Relaxed surfaces of Y3Al5O12 (Ia-3d)

Miller indices refer to the conventional cell with roughly a = 12.0 Å. A slab's termination, or an adsorbate's site, needn't be the most stable one. Unless it was free, the lattice is the bulk crystal's, which may come from another functional.

A (100) slab with Al3Y5O12 beyond the crystal's formula (Al38O96Y26), relaxed in r2SCAN:
160
Lattice="12.0104 0 0 0 12.0104 0 0 0 27.3104" pbc="T T F"
Y 0 3.003 7.785
Y 6.005 9.008 7.785
O 11.649 0.826 7.969
O 0.361 5.179 7.969
O 6.367 6.832 7.969
O 5.644 11.184 7.969
O 3.331 1.238 8.632
O 8.679 4.768 8.632
O 2.674 7.243 8.632
O 9.336 10.773 8.632
O 7.366 2.247 8.851
O 4.644 3.758 8.851
O 10.65 8.252 8.851
O 1.361 9.764 8.851
Al 10.519 0.012 9.089
Al 1.491 5.993 9.089
Al 7.496 6.017 9.089
Al 4.514 11.999 9.089
Y 7.511 0.049 9.197
Y 4.5 5.956 9.197
Y 10.505 6.054 9.197
Y 1.505 11.961 9.197
O 1.262 2.55 9.436
Al 3.129 2.957 9.365
Al 8.882 3.048 9.365
O 10.749 3.455 9.436
O 4.743 8.555 9.436
Al 2.877 8.962 9.365
Al 9.134 9.053 9.365
O 7.267 9.46 9.436
O 9.429 1.22 9.781
O 2.581 4.786 9.781
O 8.586 7.225 9.781
O 3.424 10.791 9.781
O 5.623 0.594 10.338
O 6.387 5.411 10.338
O 0.382 6.599 10.338
O 11.629 11.416 10.338
Y 6.005 3.003 10.437
Y 0 9.008 10.437
Al 0 3.003 10.651
Al 6.005 9.008 10.651
O 3.628 2.608 11.047
O 8.382 3.397 11.047
O 2.377 8.614 11.047
O 9.634 9.402 11.047
O 1.781 0.387 11.523
O 10.23 5.618 11.523
O 4.224 6.393 11.523
O 7.786 11.623 11.523
O 11.421 1.791 11.767
O 0.589 4.214 11.767
O 6.595 7.797 11.767
O 5.416 10.219 11.767
Al 5.987 0.018 12.129
Al 0.018 6.023 12.129
Al 6.023 5.988 12.129
Al 11.993 11.993 12.129
Al 2.99 1.48 12.214
Y 8.976 1.507 12.178
Y 3.034 4.498 12.178
Al 9.02 4.526 12.214
Al 3.015 7.485 12.214
Y 9.039 7.512 12.178
Y 2.971 10.503 12.178
Al 8.996 10.531 12.214
O 6.598 1.777 12.507
O 5.412 4.228 12.507
O 11.417 7.782 12.507
O 0.593 10.234 12.507
O 4.203 0.343 12.779
O 7.807 5.662 12.779
O 1.802 6.348 12.779
O 10.209 11.668 12.779
O 2.38 2.63 13.398
O 9.631 3.375 13.398
O 3.625 8.636 13.398
O 8.385 9.38 13.398
Y 0 3.003 13.655
Al 6.005 3.003 13.655
Al 0 9.008 13.655
Y 6.005 9.008 13.655
O 0.372 0.623 13.913
O 11.638 5.382 13.913
O 5.633 6.628 13.913
O 6.377 11.388 13.913
O 8.665 1.201 14.531
O 3.345 4.804 14.531
O 9.351 7.206 14.531
O 2.66 10.81 14.531
O 4.779 2.409 14.803
O 7.231 3.596 14.803
O 1.226 8.415 14.803
O 10.785 9.601 14.803
Al 1.523 0.012 15.097
Y 4.51 0.031 15.133
Y 1.495 6.037 15.133
Al 4.482 6.017 15.097
Y 7.501 5.974 15.133
Al 10.487 5.993 15.097
Al 7.528 11.998 15.097
Y 10.515 11.979 15.133
Al 3.02 3.02 15.181
Al 8.99 2.985 15.181
Al 2.985 9.026 15.181
Al 9.025 8.99 15.181
O 10.799 2.413 15.543
O 1.211 3.592 15.543
O 7.216 8.418 15.543
O 4.794 9.597 15.543
O 2.615 1.222 15.788
O 9.395 4.783 15.788
O 3.39 7.227 15.788
O 8.621 10.789 15.788
O 6.399 0.626 16.263
O 5.611 5.379 16.263
O 11.616 6.631 16.263
O 0.394 11.385 16.263
Al 0 3.003 16.659
Al 6.005 9.008 16.659
Y 6.005 3.003 16.873
Y 0 9.008 16.873
O 8.414 2.621 16.972
O 3.597 3.384 16.972
O 9.602 8.626 16.972
O 2.409 9.39 16.972
O 10.227 0.421 17.529
O 1.783 5.584 17.529
O 7.788 6.427 17.529
O 4.222 11.589 17.529
Al 6.051 0.126 17.945
O 0.453 1.741 17.875
O 11.558 4.264 17.875
Al 5.96 5.879 17.945
Al 11.965 6.131 17.945
O 5.553 7.746 17.875
O 6.458 10.27 17.875
Al 0.045 11.884 17.945
Y 3.052 1.497 18.113
Y 8.959 4.508 18.113
Y 2.953 7.502 18.113
Y 9.057 10.513 18.113
Al 9.02 1.512 18.221
Al 2.991 4.494 18.221
Al 8.996 7.517 18.221
Al 3.014 10.499 18.221
O 5.249 1.642 18.459
O 6.761 4.364 18.459
O 0.756 7.647 18.459
O 11.255 10.369 18.459
O 7.77 0.328 18.678
O 4.24 5.677 18.678
O 10.245 6.334 18.678
O 1.765 11.682 18.678
O 9.834 2.641 19.341
O 2.176 3.364 19.341
O 8.181 8.646 19.341
O 3.829 9.369 19.341
Y 0 3.003 19.525
Y 6.005 9.008 19.525

A (100) slab with AlY7O10 beyond the crystal's formula (Al96O238Y64, net moment 4 μB), relaxed in r2SCAN:
398
Lattice="12.0104 0 0 0 24.0209 0 0 0 30.313" pbc="T T F"
Y 3.096 0.035 7.633
Y 8.957 17.911 7.639
Y 9.027 5.984 7.777
Y 3.012 12.017 7.791
O 11.144 18.336 7.935
O 0.849 0.308 8.026
O 6.855 5.634 7.965
O 11.193 6.35 7.97
O 5.178 11.64 7.975
O 0.843 12.368 7.987
O 6.767 17.659 7.972
O 5.259 23.696 8.005
O 10.768 2.638 8.624
O 1.245 8.666 8.635
O 7.246 9.326 8.638
O 1.276 20.635 8.649
O 7.35 21.435 8.648
O 4.8 3.328 8.662
O 10.792 14.663 8.654
O 4.742 15.341 8.653
O 3.767 7.355 8.847
O 9.776 10.635 8.839
O 3.794 19.372 8.835
O 8.32 1.241 8.914
O 2.239 4.583 8.853
O 8.243 13.383 8.854
O 2.213 16.674 8.887
Al 11.908 19.553 8.947
Al 12.001 1.449 9.094
Al 6.054 4.499 9.079
Al 12.004 7.485 9.086
Al 5.995 10.513 9.09
Al 0.032 13.504 9.104
Al 6.002 16.517 9.093
Al 6.027 22.545 9.109
Y 6.023 1.493 9.206
Y 0.056 4.472 9.185
Y 5.97 7.5 9.188
Y 11.976 10.505 9.189
Y 6.051 13.52 9.197
Y 11.99 16.538 9.19
Y 5.968 19.473 9.16
O 10.65 20.922 9.242
Y 0.329 22.529 9.227
Al 3.066 3.063 9.338
Al 9.063 14.91 9.341
Al 3.029 20.901 9.331
Al 9.072 2.827 9.365
O 9.477 4.716 9.439
O 8.569 7.25 9.432
Al 2.961 8.873 9.367
Al 8.97 9.125 9.361
O 2.562 10.738 9.444
Al 3.027 15.147 9.388
Al 8.853 20.84 9.382
O 3.517 1.235 9.479
O 3.45 13.269 9.454
O 9.501 16.732 9.487
O 8.462 19.144 9.528
O 2.58 22.749 9.469
O 7.27 3.376 9.733
O 1.187 2.528 9.825
O 10.8 8.576 9.788
O 4.794 9.413 9.79
O 1.222 14.601 9.813
O 7.207 15.438 9.806
O 4.842 21.431 9.778
O 11.297 0.265 10.269
O 5.447 5.603 10.332
O 0.598 6.363 10.325
O 6.594 11.625 10.336
O 11.434 12.38 10.339
O 5.412 17.642 10.348
O 0.448 18.517 10.311
Y 3.013 5.971 10.391
Y 9.016 12.025 10.395
Y 2.989 18.037 10.398
O 6.617 23.628 10.394
Y 8.928 0.041 10.616
Al 9.021 5.987 10.644
Al 3.005 12.003 10.665
Al 9.007 17.932 10.684
Al 3.037 24.015 10.651
O 3.398 3.6 11.036
O 2.611 8.367 11.048
O 8.619 9.628 11.041
O 9.399 14.383 11.044
O 2.639 20.408 11.033
O 8.706 21.632 10.987
O 9.401 2.351 11.068
O 3.396 15.653 11.067
O 11.618 4.214 11.526
O 6.406 7.775 11.522
O 0.401 10.224 11.526
O 5.606 13.784 11.535
O 11.602 16.267 11.539
O 6.426 19.801 11.523
O 0.382 22.204 11.525
O 5.642 1.78 11.552
O 1.768 0.525 11.756
O 7.804 5.396 11.768
O 10.224 6.574 11.77
O 4.216 11.416 11.789
O 1.796 12.588 11.788
O 7.799 17.39 11.831
O 10.189 18.679 11.778
O 4.224 23.436 11.807
Al 0.021 6.014 12.119
Al 5.991 5.987 12.121
Al 6.021 11.992 12.127
Al 12.004 12.031 12.129
Al 5.996 17.99 12.14
Al 11.996 18.068 12.111
Al 11.993 24.017 12.143
Y 1.505 3.024 12.152
Al 4.523 2.981 12.215
Y 7.503 3.007 12.183
Al 10.538 3.01 12.222
Al 1.485 9.013 12.213
Y 4.505 8.976 12.162
Al 7.489 8.994 12.205
Y 10.519 9.047 12.154
Al 4.522 14.998 12.226
Y 7.505 14.977 12.169
Al 10.526 15.028 12.209
Y 1.494 15.064 12.169
Al 1.506 21.01 12.215
Y 4.53 20.975 12.178
Al 7.511 21.016 12.189
Al 6.002 24.001 12.164
Y 10.523 21.07 12.305
O 1.759 17.466 12.437
O 7.801 0.602 12.51
O 1.778 5.388 12.466
O 4.236 6.595 12.462
O 10.247 11.404 12.471
O 7.781 12.601 12.471
O 4.241 18.631 12.482
O 10.228 23.417 12.526
O 11.668 1.775 12.755
O 5.659 4.201 12.782
O 0.343 7.797 12.773
O 6.349 10.2 12.78
O 11.673 13.82 12.774
O 5.657 16.21 12.796
O 0.338 19.841 12.806
O 6.383 22.225 12.777
O 3.364 2.356 13.39
O 9.38 3.624 13.395
O 8.649 8.369 13.378
O 2.638 9.633 13.393
O 3.36 14.376 13.398
O 9.378 15.646 13.398
O 8.64 20.43 13.402
O 2.644 21.648 13.395
Al 3.005 6 13.574
Al 9.015 12.008 13.575
Al 2.997 18.022 13.574
Al 9.012 0.005 13.653
Y 9.019 6.008 13.652
Y 3 12.018 13.686
Y 9.001 18.009 13.697
Y 2.994 24.007 13.687
O 11.41 5.625 13.925
O 6.61 6.37 13.924
O 0.607 11.643 13.939
O 5.409 12.381 13.941
O 11.398 17.664 13.936
O 6.611 18.395 13.943
O 0.592 23.638 13.942
O 5.411 0.366 13.951
O 7.218 2.63 14.549
O 4.791 8.637 14.546
O 10.806 9.374 14.54
O 1.21 15.391 14.549
O 1.211 3.364 14.551
O 7.221 14.642 14.558
O 4.796 20.659 14.557
O 10.788 21.398 14.576
O 3.61 4.794 14.745
O 2.403 7.209 14.742
O 8.417 10.79 14.741
O 9.615 13.217 14.743
O 3.598 16.806 14.734
O 2.397 19.229 14.747
O 9.624 1.219 14.778
O 8.396 22.818 14.786
Al 0.002 4.506 15.147
Y 5.997 4.513 15.148
Y 0.006 7.499 15.133
Al 6.002 7.501 15.131
Al 9.027 9.01 15.123
Y 5.999 10.526 15.131
Al 12.001 16.522 15.148
Y 0.008 1.492 15.165
Al 6.004 1.5 15.166
Al 3.003 3.003 15.157
Al 9.008 3.003 15.157
Al 3.002 9.011 15.151
Al 0.004 10.514 15.151
Y 0.001 13.507 15.156
Al 6.015 13.504 15.165
Al 3.003 15.013 15.157
Al 9.008 15.013 15.157
Y 6.004 16.519 15.157
Y 0.006 19.5 15.182
Al 6.001 19.512 15.162
Al 3.003 21.015 15.162
Al 8.988 21.016 15.19
Al 0.003 22.525 15.182
Y 5.999 22.527 15.18
O 8.392 4.786 15.535
O 9.62 7.208 15.527
O 2.396 1.212 15.568
O 3.609 10.797 15.566
O 2.408 13.22 15.579
O 8.401 16.81 15.57
O 9.599 19.236 15.572
O 3.602 22.817 15.571
O 7.228 8.628 15.737
O 4.795 2.641 15.762
O 10.798 3.375 15.764
O 1.21 9.367 15.756
O 4.795 14.635 15.764
O 10.794 15.385 15.755
O 7.21 20.652 15.773
O 1.214 21.389 15.767
O 6.606 0.381 16.388
O 0.594 5.639 16.362
O 5.413 6.388 16.371
O 11.405 11.631 16.37
O 6.618 12.362 16.377
O 0.596 17.646 16.372
O 5.398 18.383 16.374
O 11.405 23.656 16.389
Y 3.011 6.019 16.626
Y 9.015 12.017 16.616
Y 3.005 18.008 16.627
Al 3.001 0.005 16.739
Al 9.004 6 16.66
Al 3.008 12.004 16.739
Al 9 18.018 16.738
Y 8.997 24.018 16.661
O 8.636 2.381 16.918
O 2.641 3.649 16.923
O 3.361 8.379 16.918
O 9.376 9.596 16.911
O 8.637 14.38 16.915
O 2.645 15.65 16.915
O 3.367 20.393 16.92
O 9.367 21.657 16.935
O 0.346 1.804 17.531
O 11.633 7.801 17.537
O 5.668 10.186 17.507
O 0.348 13.816 17.517
O 6.343 16.206 17.539
O 11.666 19.826 17.533
O 5.662 22.23 17.54
O 6.348 4.23 17.558
O 4.227 0.618 17.847
O 10.214 5.404 17.803
O 7.788 6.609 17.787
O 1.764 11.395 17.831
O 10.235 17.425 17.842
O 7.769 18.622 17.842
O 4.247 12.56 17.876
O 1.77 23.431 17.851
Y 7.492 8.956 18.008
Al 1.482 3.024 18.099
Al 7.478 2.996 18.091
Y 10.513 2.998 18.13
Al 0.003 6.025 18.149
Al 4.499 9.016 18.098
Al 10.505 9.01 18.124
Y 1.475 9.051 18.135
Al 1.483 15.028 18.087
Y 4.511 14.962 18.144
Al 7.489 14.998 18.104
Y 10.511 15.049 18.144
Al 4.52 21.013 18.1
Al 10.526 21.032 18.108
Al 0.014 0.018 18.192
Y 4.5 2.981 18.161
Al 6.023 6.009 18.17
Al 0.009 12.036 18.173
Al 6.02 11.958 18.202
Al 6.011 17.995 18.184
Al 11.994 18.034 18.186
Y 1.5 21.05 18.151
Y 7.497 20.979 18.159
Al 5.984 24.012 18.194
O 10.211 0.609 18.545
O 1.781 6.59 18.506
O 7.827 11.347 18.535
O 10.217 12.636 18.482
O 4.209 17.438 18.525
O 1.789 18.61 18.524
O 7.792 23.452 18.543
O 4.238 5.48 18.557
O 6.398 1.792 18.788
O 0.363 4.225 18.761
O 5.623 7.822 18.788
O 11.589 10.225 18.79
O 6.414 13.759 18.774
O 0.399 16.242 18.778
O 5.605 19.802 18.787
O 11.609 22.251 18.791
O 8.615 3.654 19.245
O 2.61 14.373 19.246
O 2.607 2.406 19.277
O 9.31 8.394 19.327
O 3.366 9.618 19.28
O 8.616 15.643 19.269
O 9.397 20.398 19.272
O 3.394 21.659 19.265
Al 9.009 12.094 19.629
Al 3 18.023 19.648
Al 8.995 0.018 19.669
Al 2.968 6.011 19.662
Y 9.088 5.965 19.697
Y 2.992 0.034 19.922
O 11.398 6.398 19.919
Y 3.016 11.989 19.915
Y 9 18.002 19.918
O 0.559 0.402 19.981
O 6.719 5.741 20.044
O 5.557 11.509 20.002
O 0.593 12.384 19.965
O 6.582 17.646 19.974
O 11.422 18.402 19.977
O 5.407 23.663 19.988
O 4.819 3.477 20.488
O 1.163 8.595 20.535
O 10.809 14.588 20.507
O 4.783 15.425 20.5
O 1.211 20.613 20.523
O 7.215 21.451 20.525
O 10.746 2.63 20.58
O 2.488 4.77 20.834
O 3.425 7.277 20.844
O 9.554 10.882 20.785
O 8.514 13.294 20.826
O 8.539 1.289 20.874
Al 8.943 3.178 20.948
Al 9.163 9.186 20.931
Al 2.978 14.879 20.925
O 2.556 16.758 20.859
O 3.443 19.288 20.869
Al 3.044 21.153 20.946
O 9.446 22.776 20.881
Al 2.939 2.942 20.976
Al 2.977 9.125 20.982
Al 8.952 15.116 20.972
Al 9.046 20.901 20.952
Y 5.95 1.533 21.128
Y 11.992 4.513 21.107
Y 5.676 7.497 21.086
O 7.366 9.104 21.071
Y 6.026 13.488 21.123
Y 11.965 16.506 21.116
Y 6.039 19.521 21.124
Y 0.035 22.526 21.125
Al 11.962 1.506 21.234
Al 6.014 4.557 21.219
Al 11.989 7.481 21.204
Y 0.037 10.553 21.153
Al 0.003 13.509 21.22
Al 5.973 16.522 21.209
Al 0.011 19.513 21.223
Al 6.011 22.542 21.227
O 9.695 4.765 21.399
Al 6.108 10.473 21.366
O 3.792 13.352 21.426
O 3.766 1.423 21.46
O 2.211 10.655 21.478
O 9.773 16.643 21.459
O 8.24 19.391 21.474
O 2.238 22.671 21.466
O 1.206 2.677 21.651
O 7.248 3.367 21.689
O 10.665 8.591 21.665
O 4.729 9.391 21.664
O 1.264 14.685 21.66
O 7.224 15.363 21.659
O 10.769 20.7 21.675
O 4.76 21.36 21.678
O 11.16 0.372 22.348
O 5.156 5.697 22.287
O 0.746 6.33 22.308
O 11.248 12.367 22.341
O 5.162 17.658 22.326
O 0.827 18.386 22.338
O 6.823 23.676 22.343
O 6.872 11.69 22.378
Y 8.989 0.022 22.536
Y 2.994 18.009 22.522
Y 2.909 5.97 22.68
Y 9.059 12.115 22.674

A (100) slab with Al3Y5O12 beyond the crystal's formula (Al98O240Y62), relaxed in r2SCAN:
400
Lattice="12.0104 0 0 0 24.0209 0 0 0 30.313" pbc="T T F"
O 1.857 2.715 7.646
O 10.156 3.298 7.643
Y 11.98 8.99 7.836
Y 6.006 15.009 7.792
Y 0.03 21.034 7.819
Al 0 3.005 7.876
O 2.148 8.656 7.969
O 9.805 9.341 7.983
O 3.835 14.653 7.973
O 8.178 15.368 7.972
O 2.204 20.683 7.977
O 9.863 21.373 7.965
O 7.81 23.686 8.548
O 1.615 0.08 8.564
O 10.398 5.929 8.567
O 4.201 6.342 8.553
O 7.763 11.667 8.644
O 1.769 12.346 8.639
O 10.241 17.677 8.631
O 4.248 18.357 8.637
Al 2.591 1.532 8.799
Al 9.422 4.477 8.799
O 11.245 13.638 8.85
O 0.769 16.384 8.842
O 11.566 1.662 8.914
O 0.441 4.344 8.922
O 6.728 7.544 8.886
O 5.241 10.339 8.863
O 6.769 19.687 8.856
O 5.284 22.482 8.88
Al 2.978 7.498 9.04
Al 9.031 22.529 9.036
O 4.166 0.725 9.053
Y 8.999 1.519 9.141
Y 3.009 4.49 9.145
O 7.845 5.28 9.052
Y 8.872 7.461 9.11
Al 9.009 10.479 9.107
Al 3.025 13.52 9.09
Al 8.987 16.503 9.086
Al 3.004 19.546 9.101
Y 3.141 22.566 9.099
Al 6.055 0.09 9.191
Al 5.957 5.914 9.196
Y 3.037 10.502 9.201
Y 9.043 13.497 9.204
Y 2.971 16.525 9.198
Y 8.971 19.523 9.189
Al 0.041 0.012 9.443
O 6.755 1.789 9.428
O 5.255 4.216 9.43
Al 6.047 11.858 9.378
Al 0.052 12.138 9.374
O 6.454 13.745 9.446
O 5.557 16.28 9.442
Al 11.959 17.883 9.363
Al 5.964 18.167 9.37
O 11.552 19.723 9.448
Al 11.968 5.995 9.454
O 0.463 10.299 9.465
O 0.374 22.209 9.533
O 11.63 7.819 9.551
O 1.778 6.332 9.686
O 10.229 23.696 9.688
O 10.217 11.575 9.799
O 4.222 12.416 9.785
O 7.788 17.609 9.777
O 1.797 18.449 9.796
O 2.369 2.579 10.294
O 9.641 3.426 10.292
O 3.562 8.581 10.329
O 8.388 9.357 10.329
O 2.421 14.634 10.334
O 9.591 15.393 10.333
O 3.627 20.671 10.321
O 8.445 21.442 10.322
Al 6.005 3.003 10.447
Y 5.973 8.914 10.393
Y 0.002 15.011 10.405
Y 6.038 21.111 10.391
Y 0 3.003 10.728
Al 0.031 9.072 10.716
Al 6.005 15.013 10.659
Al 11.98 20.953 10.695
O 5.69 6.467 10.968
O 11.619 17.382 11.048
O 6.321 23.556 10.961
O 0.368 0.597 11.103
O 11.642 5.41 11.114
O 6.393 11.374 11.06
O 0.393 12.64 11.059
O 5.619 18.654 11.051
O 8.67 1.25 11.521
O 3.336 4.756 11.522
O 9.34 7.177 11.48
O 2.599 10.773 11.53
O 8.611 13.23 11.531
O 3.404 16.796 11.529
O 9.409 19.251 11.521
O 2.672 22.849 11.472
O 4.819 2.362 11.699
O 7.191 3.643 11.699
O 1.221 8.408 11.821
O 10.79 9.59 11.816
O 4.795 14.428 11.78
O 7.216 15.6 11.779
O 1.225 20.445 11.798
O 10.786 21.609 11.804
Al 7.51 0.063 12.138
Al 3.034 2.946 12.081
Al 8.974 3.063 12.081
Al 4.498 5.939 12.142
Al 3.019 8.97 12.137
Al 8.968 9.012 12.111
Al 2.996 14.991 12.129
Al 9.018 15.032 12.127
Al 3.049 21.019 12.103
Al 8.986 21.051 12.13
Y 10.487 0.026 12.227
Y 1.519 5.982 12.244
Al 10.466 6.041 12.241
Al 1.524 11.998 12.224
Y 4.504 11.964 12.174
Al 7.521 12.017 12.218
Y 10.501 12.039 12.18
Y 1.514 17.984 12.164
Al 4.493 18.012 12.212
Al 10.486 18.025 12.211
Y 7.507 18.062 12.164
Al 1.545 23.988 12.228
Y 4.53 23.995 12.248
Y 7.48 6.032 12.26
O 10.769 2.434 12.536
O 1.236 3.571 12.538
O 7.206 8.382 12.474
O 4.762 9.593 12.469
O 10.779 14.414 12.466
O 1.237 15.613 12.465
O 7.244 20.434 12.473
O 4.808 21.643 12.477
O 3.384 7.176 12.75
O 8.624 22.843 12.741
O 2.671 1.193 12.791
O 9.34 4.811 12.796
O 8.657 10.799 12.778
O 2.668 13.206 12.783
O 9.343 16.821 12.778
O 3.357 19.233 12.768
O 6.396 0.623 13.394
O 5.612 5.373 13.398
O 11.623 6.646 13.429
O 0.368 11.372 13.4
O 6.367 12.643 13.397
O 5.646 17.392 13.392
O 11.646 18.651 13.38
O 0.385 23.383 13.41
Y 6.004 3.004 13.604
Al 5.988 9.003 13.587
Al 0.004 15.012 13.569
Al 6.022 21.023 13.603
Al 12.006 3.004 13.664
Y 12.001 9.004 13.712
Y 6.007 15.011 13.678
Y 0.01 21.022 13.671
O 8.379 2.643 13.918
O 3.624 3.364 13.913
O 9.584 8.613 13.927
O 8.407 14.643 13.931
O 3.611 15.381 13.936
O 2.429 21.416 13.93
O 2.409 9.359 13.95
O 9.599 20.662 13.952
O 10.205 0.368 14.539
O 1.811 17.653 14.534
O 7.802 18.397 14.546
O 4.228 23.648 14.548
O 1.786 5.633 14.557
O 7.777 6.368 14.56
O 4.215 11.639 14.557
O 10.22 12.379 14.553
O 6.604 10.214 14.743
O 0.61 13.806 14.739
O 11.412 16.229 14.726
O 0.604 1.778 14.773
O 11.396 4.219 14.788
O 5.391 7.795 14.759
O 5.41 19.814 14.761
O 6.615 22.228 14.777
Al 8.983 1.51 15.134
Al 3.013 4.488 15.139
Y 8.996 10.497 15.149
Al 3.017 16.515 15.147
Y 8.993 16.509 15.142
Al 0.014 18.007 15.127
Al 6.028 18.027 15.147
Y 3.028 19.538 15.131
Al 0 0 15.157
Al 6.005 0 15.157
Y 3.031 1.515 15.16
Y 8.982 4.483 15.182
Al 5.982 5.993 15.166
Al 11.996 6.014 15.186
Y 3.017 7.512 15.172
Al 8.994 7.506 15.166
Al 3.003 10.502 15.16
Al 0 12.01 15.157
Al 6.005 12.01 15.157
Y 3.014 13.524 15.164
Al 9.008 13.519 15.153
Al 8.998 19.533 15.174
Al 3.027 22.511 15.179
Y 8.98 22.505 15.153
O 5.395 1.792 15.536
O 0.614 19.802 15.526
O 11.407 22.243 15.54
O 6.6 4.207 15.552
O 0.599 7.792 15.587
O 11.401 10.215 15.574
O 5.407 13.806 15.57
O 6.62 16.226 15.554
O 7.783 0.372 15.765
O 4.209 5.624 15.767
O 10.2 6.368 15.779
O 1.79 11.642 15.76
O 7.796 12.382 15.756
O 4.234 17.653 15.753
O 10.224 18.388 15.756
O 1.806 23.653 15.774
O 9.581 2.605 16.383
O 2.412 3.359 16.361
O 8.399 8.64 16.377
O 3.604 9.378 16.382
O 9.602 14.662 16.363
O 2.426 15.408 16.386
O 8.386 20.657 16.4
O 3.631 21.378 16.395
Y 12 2.999 16.642
Y 6.004 9.01 16.635
Y 0.009 15.017 16.601
Al 0.004 21.017 16.649
Al 5.989 2.998 16.71
Al 12.006 9.009 16.744
Al 6.022 15.018 16.726
Y 6.007 21.017 16.709
O 11.626 0.638 16.903
O 0.364 5.37 16.933
O 6.364 6.629 16.921
O 5.643 11.378 16.916
O 11.643 12.649 16.914
O 0.388 17.375 16.884
O 6.398 18.648 16.915
O 5.615 23.398 16.919
O 8.653 4.788 17.545
O 2.668 7.2 17.535
O 9.343 10.815 17.53
O 3.353 13.221 17.535
O 2.671 19.21 17.517
O 9.339 22.827 17.522
O 3.386 1.177 17.572
O 8.626 16.845 17.563
O 7.202 2.378 17.836
O 4.766 3.587 17.84
O 10.774 8.408 17.848
O 1.231 9.607 17.847
O 7.248 14.428 17.844
O 4.805 15.639 17.839
O 10.775 20.45 17.775
O 1.241 21.586 17.777
Y 7.48 0.026 18.066
Al 10.465 0.033 18.085
Al 1.524 5.996 18.103
Y 4.504 5.959 18.149
Al 7.518 6.009 18.101
Y 10.496 6.037 18.149
Y 1.509 11.982 18.133
Al 4.489 12.004 18.095
Al 10.486 12.023 18.089
Y 7.507 12.057 18.139
Al 1.544 17.98 18.072
Y 4.53 17.989 18.053
Y 10.492 18.039 18.069
Y 1.523 23.995 18.086
Al 3.025 2.97 18.183
Al 8.961 3.002 18.21
Al 2.993 8.989 18.186
Al 9.015 9.03 18.184
Al 3.042 15.009 18.202
Al 8.992 15.051 18.176
Al 7.512 18.082 18.171
Al 3.036 20.958 18.232
Al 8.976 21.075 18.232
Al 4.501 23.958 18.176
O 1.224 2.412 18.509
O 10.785 3.576 18.515
O 4.794 8.421 18.534
O 7.215 9.593 18.533
O 1.221 14.431 18.497
O 10.789 15.613 18.492
O 4.82 20.378 18.614
O 7.191 21.659 18.614
O 9.338 1.172 18.841
O 2.601 4.77 18.792
O 8.607 7.225 18.784
O 3.399 10.791 18.782
O 9.411 13.248 18.783
O 2.671 16.844 18.833
O 8.675 19.265 18.791
O 3.34 22.771 18.792
O 0.368 18.611 19.199
O 11.643 23.424 19.21
O 6.391 5.367 19.262
O 0.391 6.639 19.265
O 11.618 11.38 19.254
O 5.618 12.647 19.253
O 6.321 17.554 19.345
O 5.689 0.465 19.352
Al 0.03 3.068 19.618
Al 11.98 14.949 19.597
Y 0 21.018 19.585
Al 6.005 9.007 19.654
Y 5.973 2.91 19.922
Y 12.008 9.01 19.908
Y 6.038 15.107 19.92
Al 6.005 21.018 19.866
O 3.565 2.579 19.991
O 8.384 3.35 19.992
O 2.419 8.628 19.98
O 9.589 9.387 19.979
O 3.623 14.664 19.984
O 8.449 15.44 19.984
O 2.369 20.595 20.021
O 9.641 21.442 20.019
O 10.213 5.572 20.517
O 4.222 6.412 20.536
O 7.788 11.605 20.528
O 1.794 12.446 20.514
O 1.781 0.325 20.625
O 10.232 17.688 20.627
O 11.636 1.812 20.78
O 11.548 13.721 20.848
O 0.38 16.202 20.762
O 0.459 4.298 20.865
Al 6.047 5.854 20.943
Al 0.051 6.138 20.95
O 6.453 7.741 20.871
O 5.557 10.276 20.867
Al 11.959 11.883 20.939
Al 5.963 12.163 20.935
Al 0.042 18.026 20.859
O 6.756 19.805 20.883
O 5.256 22.231 20.885
Al 11.969 24.008 20.87
Y 3.039 4.498 21.124
Y 9.039 7.496 21.115
Y 2.967 10.524 21.11
Y 8.973 13.519 21.112
Al 6.054 18.106 21.117
Al 5.955 23.93 21.123
Y 8.87 1.455 21.214
Al 9.007 4.475 21.212
Al 3.024 7.518 21.227
Al 8.986 10.501 21.223
Al 3.002 13.542 21.206
Y 3.138 16.56 21.203
Y 9.001 19.531 21.168
Y 3.011 22.502 21.172
Al 2.979 1.492 21.277
Al 9.032 16.523 21.273
O 4.165 18.741 21.261
O 7.844 23.296 21.26
O 6.726 1.539 21.433
O 5.282 16.477 21.427
O 11.569 19.677 21.391
O 0.445 22.359 21.399
O 5.241 4.334 21.457
O 11.241 7.636 21.471
O 0.765 10.383 21.463
O 6.769 13.682 21.45
Al 2.588 19.543 21.515
Al 9.42 22.489 21.514
O 7.763 5.664 21.676
O 1.77 6.344 21.682
O 10.241 11.675 21.674
O 4.247 12.354 21.669
O 1.612 18.092 21.746
O 10.395 23.941 21.749
O 4.2 0.335 21.765
O 7.81 17.679 21.76
O 2.147 2.648 22.348
O 9.806 3.338 22.336
O 3.833 8.653 22.341
O 8.176 9.368 22.34
O 2.205 14.68 22.331
O 9.862 15.365 22.344
Al 0 21.015 22.437
Y 11.98 2.987 22.494
Y 6.004 9.012 22.521
Y 0.03 15.031 22.477
O 1.855 20.723 22.67
O 10.153 21.306 22.667
